Relaxed structures from a DFT study of one Rh atom on free-standing monolayer GaS with one S vacancy in the upper face

They can include metastable forms and reference structures, such as a clean host or a free molecule. Learned potentials proposed many of the starting structures, and made any amorphous part.

A slab (Ga32RhS31, net moment 3 μB), relaxed in r2SCAN+rVV10:
64
Lattice="14.3082 0 0 -7.1541 12.3913 0 0 0 19" pbc="T T F"
S 7.153 0 7.162
S 14.306 0 7.17
S -1.791 3.111 7.158
S 1.786 3.11 7.155
S 5.363 3.099 7.161
S 8.941 3.098 7.159
S -3.578 6.196 7.162
S -0.001 6.197 7.168
S 3.575 6.196 7.163
S 7.153 6.196 7.162
S -5.357 9.287 7.155
S -1.789 9.293 7.167
S 1.785 9.293 7.165
S 5.352 9.287 7.155
S -3.568 12.386 7.158
S 3.564 12.385 7.159
Ga 1.799 1.04 8.21
Ga 5.369 1.036 8.239
Ga 8.936 1.036 8.239
Ga 12.505 1.04 8.211
Ga -0.002 4.134 8.244
Ga 3.578 4.133 8.239
Ga 7.153 4.13 8.236
Ga 10.724 4.134 8.239
Ga -1.792 7.228 8.241
Ga 1.788 7.229 8.24
Ga 5.364 7.225 8.239
Ga 8.942 7.224 8.239
Ga -3.576 10.324 8.243
Ga -0.001 10.328 8.24
Ga 3.572 10.323 8.243
Ga 7.151 10.31 8.209
Ga 1.766 1.021 10.666
Ga 5.369 1.034 10.677
Ga 8.937 1.034 10.677
Ga 12.539 1.021 10.666
Ga -0.001 4.126 10.683
Ga 3.576 4.134 10.677
Ga 7.153 4.13 10.675
Ga 10.726 4.135 10.678
Ga -1.791 7.228 10.679
Ga 1.788 7.229 10.679
Ga 5.363 7.227 10.678
Ga 8.943 7.226 10.677
Ga -3.584 10.328 10.681
Ga -0.002 10.327 10.678
Ga 3.579 10.327 10.683
Ga 7.151 10.351 10.665
S 3.581 0.003 11.743
S 10.724 0.002 11.742
S 1.791 3.101 11.746
S 5.365 3.099 11.748
S 12.512 3.102 11.743
S -0.001 6.196 11.747
S 7.153 6.195 11.747
S -1.791 9.295 11.748
S 1.786 9.294 11.75
S 5.363 9.289 11.745
S 8.94 9.289 11.744
Rh -0.001 0 11.845
S 7.153 0.001 11.751
S 8.939 3.099 11.75
S 3.576 6.196 11.751
S 10.729 6.196 11.752

A slab (Ga32RhS31, net moment 3 μB), relaxed in r2SCAN+rVV10:
64
Lattice="14.3082 0 0 -7.1541 12.3913 0 0 0 19" pbc="T T F"
S 12.496 3.123 7.035
S 7.128 12.357 6.987
S 1.753 3.088 7.083
S 5.332 3.069 7.117
S 8.917 3.07 7.115
S -0.024 6.204 7.088
S 3.547 6.171 7.103
S 7.127 6.161 7.1
S 10.703 6.188 7.096
S -1.814 9.29 7.095
S 1.765 9.286 7.096
S 5.338 9.257 7.079
S 8.922 9.267 7.078
S -3.614 12.374 7.109
S -0.026 12.385 7.144
S 3.549 12.368 7.071
Ga 12.523 1.036 8.05
Ga 1.716 1.008 8.139
Ga -0.03 4.135 8.15
Ga 7.127 10.316 8.131
Ga 5.316 1.01 8.199
Ga 8.944 1.006 8.188
Ga 3.537 4.105 8.177
Ga 7.123 4.101 8.183
Ga 10.713 4.119 8.157
Ga -1.815 7.226 8.167
Ga 1.765 7.222 8.17
Ga 5.34 7.2 8.171
Ga 8.909 7.212 8.168
Ga -3.612 10.304 8.173
Ga -0.025 10.304 8.183
Ga 3.566 10.305 8.159
Ga 12.648 1.079 10.474
Ga 1.523 0.958 10.577
Ga 5.288 1.009 10.64
Ga 8.977 1.01 10.634
Ga 3.524 4.092 10.614
Ga 7.122 4.091 10.621
Ga 10.714 4.124 10.596
Ga -0.027 4.153 10.593
Ga -1.817 7.236 10.607
Ga 1.771 7.232 10.61
Ga 5.342 7.19 10.609
Ga 8.905 7.208 10.606
Ga -3.629 10.307 10.611
Ga -0.021 10.312 10.618
Ga 3.595 10.303 10.597
Ga 7.139 10.392 10.578
S 3.729 12.378 11.649
S 1.718 3.056 11.655
S 5.321 3.073 11.699
S 8.938 3.076 11.686
S 12.508 3.094 11.655
S -0.025 6.209 11.68
S 3.543 6.166 11.679
S 7.129 6.157 11.686
S 10.706 6.186 11.671
S -1.822 9.298 11.689
S 1.787 9.302 11.681
S 5.362 9.261 11.665
S 8.897 9.271 11.674
S -3.733 12.379 11.654
S -0.014 12.383 11.678
Rh 6.958 12.295 12.013

A slab (Ga32RhS31, net moment 3 μB), relaxed in r2SCAN+rVV10:
64
Lattice="14.3082 0 0 -7.1541 12.3913 0 0 0 19" pbc="T T F"
S 0.138 0.526 6.819
Rh 6.829 10.715 6.772
S -1.815 3.178 7.545
S -0.007 6.234 7.539
S 5.281 9.123 7.53
S 3.613 12.337 7.521
S -3.554 12.378 7.543
S 5.377 3.097 7.583
S 8.95 3.084 7.553
S 1.846 3.199 7.585
S 3.583 6.178 7.623
S 7.156 6.157 7.615
S 10.701 6.224 7.596
S -1.816 9.297 7.557
S 1.761 9.279 7.56
S 8.859 9.327 7.581
S 0.014 12.384 7.563
Ga 12.721 0.965 8.309
Ga 1.709 1.032 8.408
Ga 5.376 1.027 8.631
Ga 8.987 1.012 8.604
Ga 10.714 4.141 8.642
Ga 0 4.178 8.606
Ga -1.792 7.24 8.64
Ga -3.616 10.321 8.62
Ga -0.018 10.315 8.629
Ga 3.58 10.272 8.609
Ga 3.611 4.133 8.698
Ga 7.175 4.086 8.67
Ga 1.778 7.224 8.653
Ga 5.376 7.161 8.712
Ga 8.91 7.255 8.662
Ga 7.06 10.244 8.99
Ga 12.742 0.895 10.839
Ga 1.586 0.884 10.912
Ga 8.991 1.021 11.041
Ga 0.005 4.127 11.032
Ga 5.353 1.026 11.066
Ga 3.583 4.08 11.12
Ga 7.168 4.1 11.114
Ga 10.736 4.088 11.068
Ga -1.781 7.219 11.08
Ga 1.781 7.211 11.096
Ga 8.915 7.269 11.114
Ga -3.598 10.301 11.065
Ga 0 10.31 11.064
Ga 3.604 10.283 11.054
Ga 5.389 7.243 11.155
Ga 7.159 10.669 11.374
S 3.465 0.009 12.044
S 10.886 0.004 11.999
S 12.575 2.95 12.012
S 1.73 2.957 12.054
S 10.733 6.177 12.137
S -1.796 9.294 12.147
S 1.796 9.293 12.146
S 0.023 12.381 12.12
S 5.375 3.062 12.195
S 8.969 3.057 12.169
S -0.007 6.166 12.166
S 3.565 6.171 12.183
S 7.17 6.172 12.199
S -5.377 9.349 12.22
S 5.379 9.343 12.228

A slab (Ga32RhS31, net moment 3 μB), relaxed in r2SCAN+rVV10:
64
Lattice="14.3082 0 0 -7.1541 12.3913 0 0 0 19" pbc="T T F"
Rh 4.464 10.834 6.728
S 0.044 0.028 7.431
S 10.721 0.369 7.414
S 5.689 9.094 7.399
S 3.62 0.008 7.635
S 1.815 3.133 7.635
S -1.724 3.182 7.623
S -0.001 6.203 7.64
S -5.259 9.309 7.622
S -1.783 9.291 7.64
S 5.389 3.113 7.67
S 8.935 3.128 7.674
S -3.567 6.202 7.672
S 3.561 6.2 7.672
S 7.177 6.173 7.673
S 1.662 9.223 7.654
S -0.006 12.378 7.673
Ga 1.773 1.025 8.609
Ga 12.593 1.057 8.57
Ga 7.21 10.377 8.565
Ga 5.37 1.049 8.738
Ga 8.93 1.043 8.714
Ga 3.592 4.129 8.737
Ga 10.762 4.128 8.719
Ga 0.034 4.167 8.728
Ga -1.776 7.237 8.734
Ga 5.368 7.216 8.709
Ga 8.956 7.258 8.718
Ga 3.438 10.249 8.707
Ga -3.529 10.34 8.728
Ga 7.168 4.139 8.765
Ga 1.752 7.199 8.759
Ga -0.045 10.312 8.76
Ga 12.767 0.884 11.032
Ga 7.146 10.618 11.027
Ga 1.611 0.932 11.069
Ga 5.39 7.27 11.148
Ga 3.567 10.323 11.146
Ga 5.336 1.049 11.177
Ga 8.989 1.036 11.153
Ga 0.019 4.128 11.158
Ga 3.575 4.1 11.177
Ga 7.163 4.137 11.197
Ga 10.771 4.093 11.155
Ga -1.779 7.236 11.178
Ga 1.779 7.213 11.191
Ga 8.929 7.284 11.153
Ga -3.572 10.346 11.158
Ga -0.02 10.328 11.192
S 10.856 0.005 12.137
S 5.431 9.402 12.133
S 3.476 0.024 12.197
S 7.167 0.016 12.23
S 1.758 3.001 12.196
S 12.585 2.971 12.155
S 8.972 3.091 12.242
S 3.596 6.202 12.228
S 7.161 6.229 12.24
S 10.727 6.196 12.213
S 1.794 9.299 12.242
S 8.862 9.417 12.152
S 5.368 3.102 12.272
S -0.005 6.18 12.271
S -1.807 9.299 12.271

A slab (Ga32RhS31, net moment 3 μB), relaxed in r2SCAN+rVV10:
64
Lattice="14.3082 0 0 -7.1541 12.3913 0 0 0 19" pbc="T T F"
S 14.306 0 7.067
S 7.153 0.005 7.343
S -1.798 3.14 7.262
S 1.794 3.14 7.261
S 5.364 3.098 7.335
S 8.94 3.098 7.335
S -0.001 6.193 7.336
S 3.58 6.194 7.343
S 7.153 6.195 7.335
S 10.726 6.194 7.342
S -5.335 9.266 7.262
S -1.793 9.295 7.336
S 1.789 9.295 7.335
S 5.331 9.266 7.261
S -3.538 12.377 7.261
S 3.535 12.377 7.262
Ga 1.818 1.051 8.24
Ga 12.487 1.05 8.24
Ga 7.152 10.291 8.24
Ga 5.355 1.03 8.403
Ga 8.95 1.03 8.403
Ga -0.002 4.111 8.392
Ga 3.568 4.125 8.403
Ga 7.152 4.131 8.406
Ga 10.736 4.125 8.402
Ga -1.788 7.23 8.404
Ga 1.785 7.23 8.404
Ga 5.366 7.237 8.403
Ga 8.939 7.237 8.403
Ga -3.596 10.336 8.391
Ga -0.002 10.324 8.404
Ga 3.593 10.336 8.392
Rh -0.002 0.001 9.592
Ga 5.341 1.033 10.843
Ga 8.963 1.033 10.843
Ga -0.002 4.097 10.837
Ga 3.564 4.111 10.843
Ga 7.152 4.13 10.842
Ga 10.74 4.112 10.843
Ga -1.789 7.229 10.838
Ga 1.785 7.23 10.838
Ga 5.375 7.248 10.843
Ga 8.93 7.247 10.843
Ga -3.608 10.344 10.836
Ga -0.002 10.325 10.837
Ga 3.605 10.344 10.836
Ga 1.736 1.004 10.862
Ga 12.57 1.004 10.862
Ga 7.153 10.386 10.861
S 3.547 0.005 11.933
S 7.153 0.006 11.898
S 10.759 0.005 11.932
S 1.777 3.071 11.933
S 5.361 3.097 11.915
S 8.943 3.097 11.915
S 12.528 3.071 11.932
S -0.002 6.181 11.899
S 3.58 6.193 11.898
S 7.153 6.198 11.914
S 10.725 6.193 11.898
S -1.803 9.301 11.899
S 1.8 9.302 11.899
S 5.383 9.316 11.932
S 8.922 9.316 11.932

A slab (Ga32RhS31, net moment 3 μB), relaxed in r2SCAN+rVV10:
64
Lattice="14.3082 0 0 -7.1541 12.3913 0 0 0 19" pbc="T T F"
S 0.516 0.311 6.651
Rh 5.868 11.668 7.196
S 7.162 0.009 7.743
S 5.381 3.118 7.73
S 8.941 3.103 7.747
S 12.504 3.086 7.702
S 1.824 3.206 7.711
S -0.033 6.198 7.702
S 3.575 6.212 7.742
S 7.147 6.208 7.747
S 5.232 9.25 7.674
S -1.813 9.283 7.702
S 1.706 9.257 7.718
S 8.913 9.306 7.703
S 3.467 12.313 7.672
S -3.473 12.386 7.712
S 10.71 6.197 7.76
Ga 1.715 1 8.466
Ga 12.531 1.003 8.75
Ga 7.119 10.373 8.741
Ga 5.39 1.06 8.816
Ga 8.921 1.052 8.833
Ga -0.022 4.141 8.771
Ga 7.153 4.141 8.822
Ga 10.744 4.121 8.813
Ga 3.6 4.153 8.816
Ga -1.797 7.236 8.802
Ga 1.749 7.207 8.8
Ga 5.357 7.213 8.831
Ga 8.928 7.262 8.813
Ga -3.587 10.321 8.771
Ga -0.047 10.321 8.8
Ga 3.474 10.276 8.809
Ga 1.524 0.896 10.988
Ga 12.747 0.896 11.2
Ga 5.329 1.056 11.241
Ga -0.026 4.127 11.201
Ga 3.568 4.103 11.241
Ga 10.748 4.09 11.249
Ga -1.799 7.235 11.243
Ga 1.76 7.219 11.241
Ga 8.905 7.279 11.25
Ga -3.604 10.325 11.201
Ga -0.033 10.324 11.241
Ga 3.554 10.324 11.238
Ga 7.134 10.588 11.194
Ga 8.974 1.03 11.271
Ga 7.144 4.135 11.266
Ga 5.367 7.267 11.269
S 3.416 0.035 12.158
S 1.727 2.962 12.159
S 7.137 0.001 12.31
S 10.828 0.001 12.272
S 12.566 2.995 12.275
S 5.351 3.101 12.349
S 8.945 3.095 12.334
S -0.02 6.175 12.318
S 3.558 6.196 12.311
S 7.142 6.214 12.334
S 10.712 6.196 12.295
S -1.827 9.306 12.319
S 1.765 9.292 12.314
S 5.403 9.387 12.274
S 8.866 9.401 12.275

A slab (Ga32RhS31, net moment 3 μB), relaxed in r2SCAN+rVV10:
64
Lattice="14.3082 0 0 -7.1541 12.3913 0 0 0 19" pbc="T T F"
Rh 13.348 1.508 6.681
S -6.799 12.17 7.205
S -1.789 3.429 7.491
S 3.679 0.009 7.679
S 7.146 0.002 7.725
S 1.813 3.133 7.652
S 5.393 3.109 7.704
S 8.928 3.079 7.713
S 3.592 6.216 7.711
S 7.165 6.201 7.714
S 10.715 6.21 7.737
S 0.045 6.279 7.669
S -5.343 9.261 7.699
S -1.779 9.294 7.68
S 1.77 9.291 7.687
S 5.327 9.295 7.683
S 3.453 12.329 7.709
Ga 1.765 0.988 8.553
Ga 7.145 10.385 8.626
Ga 12.434 0.945 8.727
Ga 0.017 4.202 8.69
Ga -3.556 10.331 8.746
Ga 8.904 1.023 8.818
Ga 5.391 1.054 8.799
Ga 3.597 4.139 8.756
Ga 7.16 4.142 8.794
Ga 10.711 4.116 8.765
Ga -1.771 7.24 8.764
Ga 5.379 7.24 8.777
Ga 8.938 7.235 8.806
Ga 1.804 7.257 8.785
Ga -0.006 10.321 8.782
Ga 3.527 10.295 8.792
Ga 1.591 0.945 11.031
Ga -0.005 4.132 11.128
Ga 7.121 10.582 11.097
Ga 12.806 0.837 11.178
Ga 8.97 1.035 11.247
Ga 5.339 1.053 11.228
Ga 3.586 4.116 11.191
Ga 7.161 4.139 11.24
Ga 10.759 4.077 11.205
Ga -1.784 7.236 11.203
Ga 1.789 7.237 11.221
Ga 5.39 7.257 11.215
Ga 8.914 7.264 11.233
Ga -3.589 10.337 11.176
Ga -0.009 10.324 11.227
Ga 3.561 10.317 11.219
S 3.438 0.03 12.186
S 10.841 0.003 12.234
S -1.716 2.978 12.186
S 1.742 3.004 12.154
S 5.43 9.384 12.223
S 8.86 9.415 12.209
S 7.142 0 12.303
S 5.359 3.107 12.314
S 8.961 3.1 12.312
S -3.573 6.186 12.257
S -0.002 6.171 12.265
S 3.583 6.198 12.277
S 7.152 6.211 12.319
S -1.817 9.302 12.288
S 1.78 9.295 12.317

A slab (Ga32RhS31, net moment 3 μB), relaxed in r2SCAN+rVV10:
64
Lattice="14.3082 0 0 -7.1541 12.3913 0 0 0 19" pbc="T T F"
S 0.153 0.102 6.838
S 5.328 9.227 7.006
S 3.633 0.018 7.152
S 7.166 0.006 7.221
S 5.412 3.11 7.204
S 8.984 3.102 7.222
S 1.831 3.185 7.166
S -0.014 6.236 7.212
S -1.838 9.311 7.24
S 3.573 12.372 7.169
S -1.747 3.129 7.271
S -3.594 6.226 7.27
S 3.603 6.239 7.258
S 7.17 6.199 7.267
S 1.771 9.312 7.274
S 8.796 9.386 7.444
Ga 12.685 0.961 8.092
Ga 6.867 10.593 8.143
Ga 1.827 1.077 8.177
Ga 5.378 1.046 8.284
Ga 8.975 1.024 8.279
Ga 7.193 4.117 8.308
Ga 10.749 4.135 8.325
Ga 0.061 4.183 8.303
Ga 3.627 4.151 8.269
Ga 1.777 7.236 8.303
Ga -1.795 7.253 8.32
Ga 5.397 7.3 8.299
Ga -0.035 10.345 8.306
Ga 3.661 10.267 8.265
Ga -3.607 10.398 8.301
Ga 8.921 7.25 8.358
Rh 5.276 11.625 9.847
Ga 5.345 1.045 10.73
Ga 9.017 0.966 10.711
Ga 1.729 1.157 10.669
Ga 3.655 4.149 10.694
Ga 7.223 4.074 10.745
Ga 0.071 4.205 10.745
Ga 1.762 7.207 10.732
Ga -0.064 10.345 10.739
Ga -3.627 10.411 10.72
Ga 10.803 4.054 10.757
Ga 5.395 7.227 10.771
Ga 8.937 7.182 10.78
Ga -1.808 7.25 10.761
Ga 13.577 1.021 10.855
Ga 3.579 10.138 10.913
Ga 6.888 10.275 10.933
S 3.707 12.334 11.648
S -1.643 3.015 11.747
S 8.834 9.376 11.743
S 7.153 0.009 11.795
S 3.472 0.073 11.787
S 9.012 3.03 11.816
S 5.407 3.096 11.811
S 1.885 3.192 11.788
S 7.169 6.136 11.834
S -3.56 6.164 11.839
S 3.584 6.195 11.776
S -1.87 9.332 11.822
S 1.698 9.256 11.834
S -0.016 6.234 11.853
S 5.305 9.088 12.162
